Relaxed surfaces of K2Nb3Se6 (Amm2)

Miller indices refer to the conventional cell with roughly a = 16.6 Å, b = 10.7 Å, c = 6.2 Å. A slab's termination, or an adsorbate's site, needn't be the most stable one. Unless it was free, the lattice is the bulk crystal's, which may come from another functional.

A (100) slab (4 K, 6 Nb and 12 Se atoms), relaxed in r2SCAN:
22
Lattice="6.1516 0 0 -3.0755 5.3276 0 0 0 32.0798" pbc="T T F"
K 4.609 0.892 8.07
Se 0.552 0.899 10.266
Se 3.561 2.708 10.265
Se 0.48 4.41 10.266
Nb 2.579 0.897 11.9
Nb -0.531 2.653 11.9
Nb 2.545 4.467 11.89
Se 0.51 0.883 13.531
Se 3.568 2.696 13.533
Se 0.515 4.438 13.53
K 2.566 0.887 16.04
K -0.515 2.666 16.04
Se 0.51 0.883 18.549
Se 3.586 2.665 18.549
Se 0.551 4.438 18.547
Nb 2.563 0.866 20.18
Nb -0.512 2.682 20.18
Nb 2.596 4.438 20.19
Se 0.503 0.927 21.814
Se 3.579 2.621 21.814
Se 0.565 4.438 21.815
K -1.532 4.437 24.01

A (100) slab (4 K, 6 Nb and 12 Se atoms), relaxed in r2SCAN:
22
Lattice="6.1516 0 0 -3.0755 5.3276 0 0 0 32.0798" pbc="T T F"
K -0.512 2.665 8.029
Se 0.538 0.864 10.29
Se 3.556 2.665 10.289
Se 0.538 4.466 10.29
Nb 2.574 0.882 11.929
Nb -0.516 2.665 11.91
Nb 2.574 4.448 11.929
Se 0.525 0.91 13.556
Se 3.582 2.665 13.556
Se 0.525 4.419 13.555
K 4.616 0.887 16.04
K -1.54 4.442 16.04
Se 0.526 0.91 18.524
Se 3.565 2.664 18.524
Se 0.517 4.434 18.524
Nb 2.566 0.885 20.17
Nb -0.523 2.67 20.151
Nb 2.565 4.453 20.151
Se 0.479 0.897 21.79
Se 3.599 2.699 21.79
Se 0.53 4.412 21.791
K 2.564 0.889 24.051
